Relaxed structures from a DFT study of the reaction O-Mo(NtBu)2(NMe2)* + H2O → O-Mo(NtBu)(NHtBu)(NMe2)(OH)* (addition across a double bond; following O-H* + Mo(NtBu)2(NMe2)2 → O-Mo(NtBu)2(NMe2)* + HNMe2; the grafted Mo is bonded to one O of the surface) on α-cristobalite SiO2(101) with 4.9 single silanols per nm²

They can include metastable forms and reference structures, such as a clean host or a free molecule. Learned potentials proposed many of the starting structures, and made any amorphous part.

A slab (C10H41MoN3O65Si32), relaxed in r2SCAN+rVV10 with the first 40 atoms held:
152
Lattice="12.8567 0 0 -2.0524 12.6918 0 0 0 27.5" pbc="T T F"
H 7.08 2.814 6
H 3.353 5.987 6
H -0.375 9.16 6
H 8.755 12.333 6
H 1.73 0.184 6.474
H 10.859 3.357 6.474
H 7.132 6.53 6.474
H 3.405 9.703 6.474
O 5.86 1.102 7.332
O 2.133 4.275 7.332
O 11.262 7.448 7.332
O 7.535 10.621 7.332
Si 6.589 2.542 7.355
Si 2.862 5.715 7.355
Si -0.866 8.888 7.355
Si 8.264 12.061 7.355
Si 2.254 0.295 7.843
O 9.267 0.518 7.773
Si 11.383 3.467 7.843
O 5.539 3.691 7.773
Si 7.656 6.64 7.843
O 1.812 6.864 7.773
Si 3.929 9.813 7.843
O 10.941 10.037 7.773
O 0 2.816 7.898
O 9.129 5.989 7.898
O 5.402 9.162 7.898
O 1.675 12.335 7.898
Si 5.232 0.017 8.345
O 2.383 1.84 8.29
Si 1.505 3.19 8.345
O 11.512 5.013 8.29
Si 10.634 6.363 8.345
O 7.785 8.186 8.29
Si 6.907 9.536 8.345
O 4.058 11.358 8.29
O 7.806 2.577 8.414
O 4.078 5.75 8.414
O 0.351 8.923 8.414
O 9.481 12.096 8.414
Si 10.775 11.237 8.848
Si 9.108 1.72 8.853
O 10.408 2.678 8.863
Si 5.378 4.892 8.855
O 6.681 5.847 8.864
Si 1.65 8.065 8.853
O 2.954 9.019 8.864
O -0.775 12.188 8.866
O 5.24 0.654 9.833
O 1.526 3.838 9.817
O 10.669 7 9.825
O 6.939 10.172 9.824
O 10.521 10.66 10.335
O 8.945 1.151 10.357
O 5.19 4.324 10.358
O 1.459 7.494 10.354
O 0.124 2.122 11.229
O 9.219 5.315 11.223
O 5.503 8.486 11.231
O 1.767 11.651 11.215
Si 4.604 0.378 11.294
Si 0.875 3.559 11.26
Si 10 6.734 11.262
Si 6.279 9.909 11.267
O -0.167 4.743 11.613
O 8.974 7.929 11.605
O 5.255 11.104 11.609
O 3.592 1.575 11.693
Si 9.421 1.353 11.894
Si 5.671 4.518 11.893
Si 1.933 7.689 11.891
Si 11.056 10.826 11.851
O -0.333 10.174 11.969
O 7.147 3.913 12.129
O 3.411 7.086 12.125
O 10.896 0.752 12.155
O 9.528 2.917 12.286
O 5.785 6.081 12.288
O 2.038 9.246 12.303
Si 1.182 10.619 12.325
O -1.658 12.381 12.264
O 5.778 0.365 12.405
Si 12.456 1.091 12.373
O 2.045 3.599 12.368
Si 8.692 4.292 12.37
O 11.156 6.745 12.395
Si 4.956 7.463 12.369
O 7.445 9.924 12.388
Si -0.38 5.88 12.747
O 8.365 0.567 12.827
Si 3.35 2.74 12.797
O 4.635 3.727 12.849
O 0.892 6.874 12.83
Si 8.756 9.054 12.751
O 10.036 10.041 12.839
Si 5.067 12.227 12.767
O 1.282 11.347 13.745
O -0.133 1.774 13.832
O 8.907 5.005 13.826
O 5.145 8.172 13.828
H 0.798 1.801 14.107
O 2.93 2.155 14.245
H 9.811 4.962 14.169
O -0.718 5.172 14.177
H 6.053 8.224 14.156
O 8.425 8.328 14.173
H 4.684 10.593 14.234
O 4.942 11.521 14.222
H -0.349 4.295 14.326
H 8.696 7.406 14.262
H 3.502 1.558 14.796
H 6.731 1.27 15.093
H 5.607 2.642 15.122
H 2.879 8.07 15.088
Mo 1.416 11.627 15.639
C 6.197 1.963 15.74
H 1.308 7.798 15.866
N 4.287 0.472 15.992
C 2.38 7.898 16.042
H 10.725 10.717 16.024
H 0.109 0.497 16.151
H 6.933 2.556 16.288
H 4.686 9.398 16.298
H -0.687 9.73 16.285
N 2.148 10.26 16.411
N -0.373 11.811 16.382
H 2.753 6.96 16.46
H 1.663 1.204 16.634
C -1.204 10.635 16.603
C 5.313 1.195 16.729
C 1.003 0.348 16.766
H 4.614 12.217 16.893
C 2.666 9.053 17.01
H 3.952 2.859 17.062
C 4.173 9.194 17.238
C 6.159 0.229 17.553
C 4.581 2.184 17.646
H 4.571 8.265 17.651
H -1.466 10.537 17.665
H 0.681 0.297 17.815
H 4.383 10.005 17.935
H 6.911 0.783 18.121
H 5.306 2.78 18.204
H 0.875 8.728 18.193
C 1.951 8.828 18.346
H 3.479 12.365 18.253
H 3.956 1.643 18.359
H 0.714 11.75 18.418
H 2.32 7.91 18.809
H 2.124 9.662 19.025
O 0.791 11.812 19.38
H 0.459 12.689 19.591

A slab (C10H41MoN3O65Si32), relaxed in r2SCAN+rVV10 with the first 40 atoms held:
152
Lattice="12.8567 0 0 -2.0524 12.6918 0 0 0 27.5" pbc="T T F"
H 7.08 2.814 6
H 3.353 5.987 6
H -0.375 9.16 6
H 8.755 12.333 6
H 1.73 0.184 6.474
H 10.859 3.357 6.474
H 7.132 6.53 6.474
H 3.405 9.703 6.474
O 5.86 1.102 7.332
O 2.133 4.275 7.332
O 11.262 7.448 7.332
O 7.535 10.621 7.332
Si 6.589 2.542 7.355
Si 2.862 5.715 7.355
Si -0.866 8.888 7.355
Si 8.264 12.061 7.355
Si 2.254 0.295 7.843
O 9.267 0.518 7.773
Si 11.383 3.467 7.843
O 5.539 3.691 7.773
Si 7.656 6.64 7.843
O 1.812 6.864 7.773
Si 3.929 9.813 7.843
O 10.941 10.037 7.773
O 0 2.816 7.898
O 9.129 5.989 7.898
O 5.402 9.162 7.898
O 1.675 12.335 7.898
Si 5.232 0.017 8.345
O 2.383 1.84 8.29
Si 1.505 3.19 8.345
O 11.512 5.013 8.29
Si 10.634 6.363 8.345
O 7.785 8.186 8.29
Si 6.907 9.536 8.345
O 4.058 11.358 8.29
O 7.806 2.577 8.414
O 4.078 5.75 8.414
O 0.351 8.923 8.414
O 9.481 12.096 8.414
Si 10.774 11.237 8.848
Si 9.107 1.72 8.853
O 10.408 2.677 8.863
Si 5.378 4.891 8.854
O 6.681 5.846 8.864
Si 1.651 8.065 8.854
O 2.954 9.019 8.864
O -0.775 12.187 8.866
O 5.236 0.645 9.838
O 1.526 3.84 9.816
O 10.672 7.001 9.824
O 6.944 10.177 9.821
O 10.517 10.659 10.333
O 8.937 1.151 10.356
O 5.191 4.32 10.356
O 1.463 7.497 10.357
O 0.133 2.12 11.229
O 9.235 5.308 11.222
O 5.502 8.485 11.212
O 1.763 11.655 11.24
Si 4.607 0.378 11.305
Si 0.882 3.558 11.261
Si 10.008 6.73 11.262
Si 6.279 9.908 11.26
O -0.163 4.741 11.615
O 8.976 7.921 11.607
O 5.256 11.102 11.604
O 3.6 1.578 11.706
Si 11.052 10.823 11.848
Si 9.42 1.346 11.891
Si 5.678 4.519 11.889
Si 1.937 7.691 11.894
O -0.339 10.166 11.965
O 10.898 0.744 12.133
O 7.155 3.914 12.121
O 3.417 7.094 12.13
O 9.531 2.908 12.291
O 5.793 6.083 12.275
O 2.032 9.246 12.315
Si 1.17 10.617 12.339
O -1.656 12.377 12.264
O 5.785 0.363 12.414
Si 12.455 1.087 12.367
O 2.056 3.609 12.362
Si 8.7 4.287 12.369
O 11.165 6.747 12.395
Si 4.967 7.466 12.359
O 7.442 9.916 12.384
Si -0.373 5.878 12.749
Si 8.754 9.048 12.749
O 8.37 0.557 12.829
Si 3.358 2.75 12.804
O 0.9 6.872 12.835
O 10.032 10.038 12.836
Si 5.071 12.217 12.769
O 4.648 3.732 12.853
O -0.154 1.772 13.827
O 8.912 5.002 13.824
O 5.183 8.179 13.811
O 1.247 11.324 13.77
H 0.764 1.749 14.141
H 6.095 8.211 14.133
H 9.814 4.957 14.17
O -0.715 5.171 14.18
O 8.421 8.325 14.171
H 4.76 10.547 14.207
O 4.941 11.494 14.215
O 2.934 2.182 14.254
H -0.345 4.294 14.328
H 8.7 7.407 14.266
H 3.486 1.584 14.82
H 2.535 8.407 15.036
H 6.65 1.074 15.284
H 5.63 2.527 15.336
H -1.316 10.233 15.631
H 10.246 11.429 15.633
Mo 1.102 11.713 15.642
C 6.149 1.781 15.943
C 2.944 8.423 16.047
H 3.842 9.041 16.045
N 4.126 0.444 16.055
H 0.241 8.013 16.052
C -1.689 11.124 16.141
N -0.716 12.208 16.079
H -0.101 1.019 16.312
H 3.227 7.405 16.323
H 6.907 2.295 16.539
H 1.575 1.53 16.61
N 1.542 10.297 16.563
C 0.86 0.719 16.742
C 5.172 1.043 16.866
C 1.916 8.981 17.034
H 4.316 11.941 16.994
C 0.662 8.099 17.056
H 3.947 2.799 17.233
H 10.934 10.866 17.181
H 0.915 7.096 17.406
H -0.091 8.522 17.723
C 3.856 12.666 17.668
H 0.723 0.53 17.813
C 4.484 2.041 17.806
H 6.689 0.432 18.278
H 0.441 11.089 18.309
H 3.162 12.138 18.325
H 5.228 2.541 18.429
C 2.529 9.069 18.433
H 3.394 9.733 18.432
H 3.771 1.525 18.453
H 2.857 8.077 18.751
O -0.081 11.294 19.1
H 1.798 9.433 19.157
H 0.572 11.557 19.754

A slab (C10H41MoN3O65Si32), relaxed in r2SCAN+rVV10 with the first 40 atoms held:
152
Lattice="12.8567 0 0 -2.0524 12.6918 0 0 0 27.5" pbc="T T F"
H 7.08 2.814 6
H 3.353 5.987 6
H -0.375 9.16 6
H 8.755 12.333 6
H 1.73 0.184 6.474
H 10.859 3.357 6.474
H 7.132 6.53 6.474
H 3.405 9.703 6.474
O 5.86 1.102 7.332
O 2.133 4.275 7.332
O 11.262 7.448 7.332
O 7.535 10.621 7.332
Si 6.589 2.542 7.355
Si 2.862 5.715 7.355
Si -0.866 8.888 7.355
Si 8.264 12.061 7.355
Si 2.254 0.294 7.843
O 9.266 0.518 7.774
Si 11.383 3.467 7.843
O 5.539 3.691 7.774
Si 7.656 6.64 7.843
O 1.812 6.864 7.774
Si 3.929 9.813 7.843
O 10.942 10.037 7.774
O 0 2.816 7.898
O 9.129 5.989 7.898
O 5.402 9.162 7.898
O 1.675 12.335 7.898
Si 5.232 0.017 8.345
O 2.383 1.84 8.29
Si 1.505 3.19 8.345
O 11.512 5.013 8.29
Si 10.634 6.363 8.345
O 7.785 8.186 8.29
Si 6.907 9.536 8.345
O 4.058 11.358 8.29
O 7.806 2.577 8.414
O 4.078 5.75 8.414
O 0.351 8.923 8.414
O 9.48 12.096 8.414
Si 10.774 11.237 8.849
Si 9.108 1.72 8.854
O 10.408 2.678 8.863
Si 5.378 4.892 8.855
O 6.68 5.847 8.864
Si 1.65 8.065 8.853
O 2.954 9.018 8.864
O -0.775 12.188 8.866
O 5.242 0.655 9.833
O 1.526 3.839 9.817
O 10.67 7.002 9.824
O 6.936 10.171 9.826
O 10.522 10.66 10.335
O 8.945 1.151 10.357
O 5.19 4.321 10.357
O 1.456 7.492 10.352
O 0.127 2.12 11.228
O 9.22 5.316 11.22
O 5.504 8.486 11.239
O 1.772 11.648 11.211
Si 4.606 0.376 11.293
Si 0.878 3.557 11.26
Si 10.002 6.734 11.261
Si 6.281 9.91 11.271
O -0.166 4.74 11.616
O 8.976 7.93 11.605
O 5.258 11.105 11.619
O 3.591 1.57 11.692
Si 9.424 1.355 11.893
Si 5.672 4.514 11.892
Si 1.933 7.685 11.888
Si 11.059 10.826 11.851
O -0.329 10.174 11.967
O 7.15 3.91 12.126
O 3.41 7.079 12.119
O 10.899 0.751 12.151
O 9.534 2.919 12.283
O 5.785 6.077 12.287
O 2.041 9.241 12.301
Si 1.187 10.616 12.321
O -1.655 12.381 12.265
O 5.779 0.366 12.405
Si 12.458 1.09 12.373
O 2.049 3.599 12.367
Si 8.694 4.292 12.367
O 11.157 6.744 12.394
Si 4.954 7.457 12.37
O 7.449 9.924 12.39
Si -0.379 5.878 12.748
O 8.367 0.574 12.829
Si 3.352 2.736 12.797
O 4.639 3.72 12.849
O 0.893 6.873 12.83
Si 8.76 9.053 12.752
O 10.041 10.04 12.84
Si 5.071 12.234 12.771
O 1.296 11.342 13.74
O -0.136 1.775 13.831
O 8.908 5.006 13.823
O 5.133 8.156 13.835
H 0.793 1.794 14.116
O 2.929 2.151 14.243
H 9.811 4.959 14.168
O -0.719 5.175 14.18
H 6.041 8.222 14.16
O 8.432 8.326 14.174
O 4.953 11.54 14.232
H -0.344 4.302 14.336
H 8.697 7.402 14.258
H 4.645 10.628 14.256
H 3.495 1.552 14.796
H 6.672 1.344 15.114
H 2.738 7.998 15.117
H 5.53 2.697 15.22
Mo 1.404 11.611 15.637
C 6.137 2 15.8
H 10.714 10.724 15.94
N 4.269 0.454 16.002
H 1.214 7.777 15.995
C 2.297 7.861 16.104
H 0.087 0.493 16.151
H 4.643 9.282 16.166
H -0.717 9.73 16.266
N -0.391 11.811 16.35
H 6.872 2.578 16.364
N 2.133 10.24 16.417
H 2.678 6.928 16.524
H 1.655 1.205 16.587
C -1.239 10.643 16.553
C 0.997 0.353 16.746
C 5.274 1.179 16.765
H 4.624 12.234 16.872
C 2.664 9.039 17.015
C 4.185 9.15 17.146
H 3.873 2.793 17.152
C 6.147 0.208 17.555
H 4.585 8.234 17.587
H -1.542 10.564 17.605
C 4.512 2.112 17.717
H 0.717 0.311 17.805
H 4.459 9.993 17.779
H 6.88 0.762 18.146
H 3.48 12.303 18.231
H 5.222 2.705 18.297
H 0.945 8.837 18.329
H 3.894 1.532 18.405
C 2.035 8.865 18.401
H 0.62 11.717 18.41
H 2.377 7.933 18.854
H 2.33 9.692 19.05
O 0.51 11.962 19.339
H 0.772 11.176 19.824

A slab (C10H39MoN3O64Si32), relaxed in r2SCAN+rVV10 with the first 40 atoms held:
149
Lattice="12.8567 0 0 -2.0524 12.6918 0 0 0 27.5" pbc="T T F"
H 7.08 2.814 6
H 3.353 5.987 6
H -0.375 9.16 6
H 8.755 12.333 6
H 1.73 0.184 6.474
H 10.859 3.357 6.474
H 7.132 6.53 6.474
H 3.405 9.703 6.474
O 5.86 1.102 7.332
O 2.133 4.275 7.332
O 11.262 7.448 7.332
O 7.535 10.621 7.332
Si 6.589 2.542 7.355
Si 2.862 5.715 7.355
Si -0.866 8.888 7.355
Si 8.264 12.061 7.355
Si 2.254 0.294 7.843
O 9.266 0.518 7.774
Si 11.383 3.467 7.843
O 5.539 3.691 7.774
Si 7.656 6.64 7.843
O 1.812 6.864 7.774
Si 3.929 9.813 7.843
O 10.942 10.037 7.774
O 0 2.816 7.898
O 9.129 5.989 7.898
O 5.402 9.162 7.898
O 1.675 12.335 7.898
Si 5.232 0.017 8.345
O 2.383 1.84 8.29
Si 1.505 3.19 8.345
O 11.512 5.013 8.29
Si 10.634 6.363 8.345
O 7.785 8.186 8.29
Si 6.907 9.536 8.345
O 4.058 11.358 8.29
O 7.806 2.577 8.414
O 4.078 5.75 8.414
O 0.351 8.923 8.414
O 9.48 12.096 8.414
Si 10.775 11.238 8.848
Si 9.108 1.72 8.854
O 10.408 2.678 8.863
Si 5.377 4.891 8.855
O 6.68 5.847 8.864
Si 1.65 8.065 8.853
O 2.954 9.018 8.865
O -0.775 12.188 8.866
O 5.243 0.662 9.829
O 1.524 3.84 9.816
O 10.671 7.003 9.824
O 6.932 10.166 9.829
O 10.525 10.66 10.335
O 8.95 1.151 10.358
O 5.19 4.317 10.355
O 1.456 7.491 10.351
O 0.128 2.125 11.237
O 9.218 5.319 11.217
O 1.775 11.646 11.188
Si 4.604 0.376 11.287
Si 0.879 3.562 11.261
Si 10.002 6.736 11.26
O 5.506 8.487 11.259
Si 6.283 9.91 11.28
O -0.164 4.745 11.615
O 8.977 7.933 11.605
O 5.263 11.109 11.627
O 3.586 1.565 11.695
Si 11.065 10.827 11.849
Si 9.429 1.358 11.893
Si 5.673 4.509 11.89
Si 1.935 7.685 11.886
O -0.324 10.176 11.967
O 7.152 3.907 12.122
O 3.409 7.071 12.117
O 10.903 0.754 12.158
O 9.539 2.923 12.281
O 5.785 6.072 12.284
O 2.048 9.243 12.292
Si 1.196 10.62 12.306
O -1.65 12.382 12.262
O 5.776 0.362 12.4
Si 12.463 1.091 12.38
O 2.054 3.608 12.361
Si 8.694 4.294 12.364
O 11.156 6.745 12.395
Si 4.951 7.45 12.38
O 7.456 9.927 12.394
Si -0.378 5.883 12.748
O 8.37 0.581 12.83
Si 3.35 2.736 12.796
O 4.644 3.712 12.848
O 0.891 6.88 12.83
Si 8.767 9.055 12.754
O 10.048 10.042 12.84
Si 5.074 12.242 12.773
O 1.321 11.362 13.715
O -0.127 1.765 13.842
O 8.907 5.008 13.82
O 5.112 8.126 13.854
H 0.804 1.786 14.12
O 2.917 2.161 14.242
H 9.811 4.968 14.162
O -0.715 5.177 14.18
H 8.69 7.396 14.248
H 6.017 8.252 14.17
O 8.453 8.329 14.178
O 4.974 11.572 14.247
H -0.343 4.301 14.33
H 4.472 10.755 14.328
H 3.479 1.563 14.803
H 6.64 1.348 15.082
H 2.796 8.023 15.1
H 5.516 2.714 15.213
Mo 1.377 11.639 15.614
H 10.641 10.812 15.736
C 6.123 2.006 15.779
H 1.19 7.834 15.83
H -0.783 9.785 15.834
N 4.238 0.479 16.002
C 2.26 7.889 16.039
N -0.446 11.826 16.239
H 0.022 0.507 16.291
H 6.873 2.573 16.335
H 4.617 9.275 16.325
C -1.286 10.639 16.29
N 2.12 10.267 16.376
H 2.576 6.941 16.481
H 1.609 1.169 16.735
C 0.961 0.299 16.816
C 5.265 1.188 16.751
H 4.606 12.233 16.833
C 2.569 9.046 16.997
H 3.889 2.818 17.161
C 4.075 9.124 17.259
H -1.543 10.381 17.326
C 6.141 0.206 17.525
C 4.53 2.129 17.715
H 4.423 8.19 17.707
H 0.727 0.127 17.875
H 4.308 9.945 17.936
H 6.884 0.751 18.111
H 0.735 8.812 18.13
H 3.479 12.296 18.202
H 5.253 2.714 18.287
C 1.808 8.87 18.315
H 3.913 1.558 18.41
H 2.127 7.951 18.812
H 2.001 9.713 18.981

A slab (C10H41MoN3O65Si32), relaxed in r2SCAN+rVV10 with the first 40 atoms held:
152
Lattice="12.8567 0 0 -2.0524 12.6918 0 0 0 27.5" pbc="T T F"
H 7.08 2.814 6
H 3.353 5.987 6
H -0.375 9.16 6
H 8.755 12.333 6
H 1.73 0.184 6.474
H 10.859 3.357 6.474
H 7.132 6.53 6.474
H 3.405 9.703 6.474
O 5.86 1.102 7.332
O 2.133 4.275 7.332
O 11.262 7.448 7.332
O 7.535 10.621 7.332
Si 6.589 2.542 7.355
Si 2.862 5.715 7.355
Si -0.866 8.888 7.355
Si 8.264 12.061 7.355
Si 2.254 0.295 7.843
O 9.267 0.518 7.773
Si 11.383 3.467 7.843
O 5.539 3.691 7.773
Si 7.656 6.64 7.843
O 1.812 6.864 7.773
Si 3.929 9.813 7.843
O 10.941 10.037 7.773
O 0 2.816 7.898
O 9.129 5.989 7.898
O 5.402 9.162 7.898
O 1.675 12.335 7.898
Si 5.232 0.017 8.345
O 2.383 1.84 8.29
Si 1.505 3.19 8.345
O 11.512 5.013 8.29
Si 10.634 6.363 8.345
O 7.785 8.186 8.29
Si 6.907 9.536 8.345
O 4.058 11.358 8.29
O 7.806 2.577 8.414
O 4.078 5.75 8.414
O 0.351 8.923 8.414
O 9.481 12.096 8.414
Si 10.78 11.24 8.844
Si 9.105 1.717 8.856
O 10.407 2.675 8.863
Si 5.376 4.893 8.859
O 6.682 5.843 8.865
Si 1.648 8.068 8.853
O 2.955 9.016 8.864
O -0.775 12.196 8.863
O 5.275 0.629 9.836
O 1.524 3.838 9.822
O 10.628 6.983 9.838
O 6.966 10.174 9.818
O 10.586 10.662 10.338
O 8.922 1.135 10.352
O 5.165 4.353 10.371
O 1.42 7.526 10.358
O 0.062 2.167 11.218
O 5.479 8.503 11.195
Si 6.272 9.92 11.243
Si 4.615 0.375 11.282
Si 0.851 3.581 11.258
O 9.201 5.336 11.314
Si 9.978 6.757 11.297
O 1.746 11.67 11.267
O 5.253 11.132 11.536
O 3.604 1.605 11.578
O -0.163 4.783 11.617
O 8.972 7.971 11.644
Si 9.376 1.329 11.896
Si 5.631 4.542 11.914
Si 1.919 7.718 11.887
Si 11.082 10.877 11.859
O 10.863 0.743 12.144
O 7.097 3.915 12.131
O 3.391 7.084 12.052
O -0.321 10.235 12.109
O -1.651 12.446 12.24
O 9.466 2.895 12.279
O 5.736 6.1 12.339
Si 4.926 7.497 12.345
O 2.043 9.264 12.335
O 5.759 0.376 12.427
Si 12.409 1.124 12.357
O 2.012 3.572 12.384
Si 8.642 4.277 12.415
O 11.161 6.779 12.404
O 7.409 9.924 12.391
Si 1.215 10.656 12.427
Si 3.339 2.712 12.726
O 8.345 0.512 12.833
Si -0.379 5.914 12.758
O 0.888 6.913 12.843
Si 8.757 9.117 12.776
O 10.018 10.13 12.82
Si 5.033 12.18 12.757
O 4.584 3.733 12.857
O -0.207 1.807 13.824
O 5.164 8.196 13.793
O 1.413 11.387 13.845
O 8.78 4.9 13.907
H 4.982 9.145 13.893
H 3.135 0.96 14.065
H 0.72 1.862 14.098
O 2.996 1.917 14.117
O 4.838 11.292 14.092
H 9.663 5.129 14.216
O -0.672 5.209 14.198
H -0.452 4.275 14.281
O 8.647 8.498 14.268
H 7.847 8.001 14.464
H 11.387 8.81 14.607
H 10.82 11.203 14.814
H 4.142 11.598 14.762
H 3.21 7.105 14.881
H 4.753 0.259 14.97
H 6.403 1.834 15.225
H -0.827 12.294 15.523
H 7.57 0.56 15.627
H 1.618 6.744 15.568
C -0.958 8.93 15.568
C -1.323 11.324 15.632
H -0.197 8.16 15.662
N -0.357 10.243 15.652
N 2.929 12.324 15.739
C 2.662 6.945 15.807
Mo 1.482 10.832 15.784
C 6.813 1.227 16.039
H 4.838 8.633 16.149
N 2.235 9.321 16.055
H 3.078 6.068 16.308
H 11.139 8.803 16.35
H 4.313 2.107 16.635
H 10.972 11.347 16.575
H 7.302 1.906 16.74
C 2.798 8.162 16.724
C 5.698 0.447 16.751
C 4.267 8.437 17.054
H 4.96 11.524 17.318
C 4.744 1.457 17.4
H 4.691 7.558 17.544
O 1.145 11.516 17.576
H 4.353 9.289 17.727
H 0.95 7.767 17.799
C 4.262 12.216 17.795
H 3.938 0.946 17.922
C 2.002 7.958 18.017
H 5.289 2.083 18.111
H 0.521 10.978 18.074
H 3.489 11.645 18.31
H 6.866 0.108 18.534
H 2.404 7.101 18.56
H 2.079 8.841 18.655

A slab (C10H41MoN3O65Si32), relaxed in r2SCAN+rVV10 with the first 40 atoms held:
152
Lattice="12.8567 0 0 -2.0524 12.6918 0 0 0 27.5" pbc="T T F"
H 7.08 2.814 6
H 3.353 5.987 6
H -0.375 9.16 6
H 8.755 12.333 6
H 1.73 0.184 6.474
H 10.859 3.357 6.474
H 7.132 6.53 6.474
H 3.405 9.703 6.474
O 5.86 1.102 7.332
O 2.133 4.275 7.332
O 11.262 7.448 7.332
O 7.535 10.621 7.332
Si 6.589 2.542 7.355
Si 2.862 5.715 7.355
Si -0.866 8.888 7.355
Si 8.264 12.061 7.355
Si 2.254 0.295 7.843
O 9.267 0.518 7.773
Si 11.383 3.467 7.843
O 5.539 3.691 7.773
Si 7.656 6.64 7.843
O 1.812 6.864 7.773
Si 3.929 9.813 7.843
O 10.941 10.037 7.773
O 0 2.816 7.898
O 9.129 5.989 7.898
O 5.402 9.162 7.898
O 1.675 12.335 7.898
Si 5.232 0.017 8.345
O 2.383 1.84 8.29
Si 1.505 3.19 8.345
O 11.512 5.013 8.29
Si 10.634 6.363 8.345
O 7.785 8.186 8.29
Si 6.907 9.536 8.345
O 4.058 11.358 8.29
O 7.806 2.577 8.414
O 4.078 5.75 8.414
O 0.351 8.923 8.414
O 9.481 12.096 8.414
Si 1.648 8.065 8.849
Si 10.78 11.24 8.845
Si 9.105 1.717 8.856
O 10.407 2.675 8.864
Si 5.378 4.895 8.854
O 6.683 5.845 8.865
O 2.953 9.016 8.865
O -0.775 12.196 8.864
O 5.236 0.64 9.838
O 1.532 3.835 9.822
O 10.639 6.986 9.836
O 6.977 10.178 9.815
O 1.423 7.482 10.338
O 10.586 10.655 10.336
O 8.922 1.136 10.353
O 5.179 4.357 10.367
O 0.096 2.137 11.215
O 5.486 8.511 11.185
Si 6.29 9.92 11.243
Si 4.615 0.379 11.307
Si 0.868 3.56 11.259
O 9.249 5.315 11.311
Si 10.006 6.746 11.299
O 1.765 11.665 11.284
O 5.275 11.13 11.545
O -0.159 4.749 11.624
O 3.605 1.595 11.674
O 8.985 7.942 11.658
Si 9.396 1.315 11.894
Si 5.676 4.566 11.896
Si 1.946 7.672 11.857
Si -1.752 10.849 11.853
O 3.421 7.037 12.015
O 10.885 0.723 12.118
O 7.132 3.916 12.11
O -0.298 10.199 12.074
O -1.63 12.415 12.245
Si 12.431 1.093 12.346
O 9.494 2.877 12.29
O 5.795 6.122 12.319
Si 4.941 7.494 12.326
O 2.079 9.222 12.268
O 5.795 0.391 12.411
O 2.029 3.564 12.385
Si 8.677 4.264 12.411
O 11.195 6.774 12.4
O 7.432 9.908 12.387
Si 1.242 10.605 12.404
O 8.377 0.497 12.842
Si 3.381 2.761 12.764
Si -0.355 5.892 12.756
O 0.927 6.873 12.834
Si 8.776 9.099 12.779
O 10.047 10.098 12.819
Si 5.05 12.182 12.76
O 4.624 3.787 12.856
O -0.199 1.78 13.816
O 5.141 8.19 13.782
O 1.451 11.254 13.846
O 8.801 4.891 13.903
H 4.947 9.138 13.882
H 0.717 1.785 14.123
O 4.823 11.31 14.1
O 3.107 2.058 14.216
H 9.682 5.124 14.217
O -0.649 5.193 14.2
H -0.457 4.251 14.268
O 8.657 8.492 14.276
H 7.854 8 14.471
H 4.097 11.637 14.733
H 11.322 8.772 14.779
H 4.629 0.305 14.942
H 3.211 7.162 14.945
H 10.761 11.128 14.865
H 3.474 2.47 15.001
H 6.413 1.844 15.139
H -0.849 12.279 15.386
H 7.57 0.576 15.576
H 1.616 6.813 15.636
C -1.336 11.328 15.625
C -0.965 8.936 15.7
N -0.367 10.253 15.69
N 2.894 12.376 15.688
H -0.195 8.173 15.779
Mo 1.471 10.859 15.781
C 2.663 7.004 15.873
C 6.811 1.252 15.971
N 2.246 9.378 16.138
H 4.841 8.706 16.186
H 3.073 6.123 16.372
H 11.184 8.835 16.534
H -1.842 11.448 16.594
C 5.688 0.486 16.685
H 7.298 1.942 16.664
H 4.473 2.29 16.66
C 2.815 8.217 16.794
C 4.29 8.484 17.098
H 4.899 11.518 17.221
C 4.777 1.514 17.372
O 1.089 11.65 17.533
H 4.727 7.594 17.555
C 4.246 12.238 17.719
H 3.892 1.039 17.787
H 4.392 9.319 17.791
H 0.986 7.811 17.897
H 0.444 11.14 18.034
C 2.039 8.01 18.099
H 5.321 2.026 18.17
H 3.465 11.699 18.257
H 6.896 0.108 18.438
H 2.455 7.159 18.642
H 2.116 8.897 18.731
